Relaxed surfaces of NiRh2 (Immm)

Miller indices refer to the conventional cell with roughly a = 2.6 Å, b = 3.7 Å, c = 7.9 Å. A slab's termination, or an adsorbate's site, needn't be the most stable one. Unless it was free, the lattice is the bulk crystal's, which may come from another functional.

A (110) slab (5 Ni and 10 Rh atoms, net moment 11.2 μB), relaxed in r2SCAN:
15
Lattice="4.5409 0 0 -2.2704 3.9398 0 0 0 22.9545" pbc="T T F"
Ni 4.489 0 7.229
Rh 2.258 1.289 7.189
Rh -0.012 2.651 7.189
Ni 2.971 0 9.304
Rh 0.71 1.297 9.317
Rh 2.98 2.643 9.317
Ni 1.438 0 11.477
Rh 3.708 1.291 11.477
Rh 1.438 2.649 11.477
Rh 2.166 1.297 13.638
Rh -0.105 2.643 13.638
Ni 4.446 0 13.651
Ni 2.928 0 15.725
Rh 0.617 1.289 15.765
Rh 2.888 2.651 15.765

A (013) slab (5 Ni and 10 Rh atoms, net moment 12.2 μB), relaxed in r2SCAN:
15
Lattice="2.6543 0 0 1.3272 6.787 0 0 0 22.9197" pbc="T T F"
Rh 2.654 1.442 7.196
Rh 1.327 3.754 7.208
Ni 2.654 5.988 7.216
Ni 1.327 2.219 9.257
Rh 2.654 4.474 9.345
Rh 1.327 6.749 9.305
Rh 2.654 2.949 11.446
Rh 1.327 0.69 11.473
Ni 1.327 5.213 11.46
Rh 1.327 3.677 13.615
Rh 2.654 5.951 13.575
Ni 2.654 1.419 13.662
Rh 1.327 2.197 15.724
Ni 2.654 4.437 15.703
Rh 1.327 6.672 15.712

A (001) slab (4 Ni and 8 Rh atoms, net moment 8.9 μB), relaxed in r2SCAN with the first 4 atoms held:
12
Lattice="2.6543 0 0 0 3.6843 0 0 0 28.8013" pbc="T T F"
Rh 0 0 12.408
Rh 1.327 1.842 13.752
Ni 0 0 15.05
Rh 1.327 1.842 16.348
Ni 0 0 7.284
Rh 1.327 1.842 8.399
Rh 0 0 9.829
Ni 1.327 1.842 11.104
Rh 0 0 17.686
Ni 1.327 1.842 18.99
Rh 0 0 20.317
Rh 1.327 1.842 21.537

A (011) slab (4 Ni and 8 Rh atoms, net moment 8.7 μB), relaxed in r2SCAN with the first 4 atoms held:
12
Lattice="2.6543 0 0 1.3272 4.3492 0 0 0 26.571" pbc="T T F"
Rh 1.327 1.165 11.607
Ni 2.654 3.121 12.726
Rh 2.654 0.728 13.845
Rh 1.327 2.725 14.945
Rh 1.327 1.91 7.277
Rh 2.654 3.916 8.226
Ni 2.654 1.544 9.388
Rh 1.327 3.521 10.505
Ni 1.327 0.322 16.109
Rh 2.654 2.313 17.162
Rh 1.327 4.305 18.355
Ni 1.327 1.885 19.241
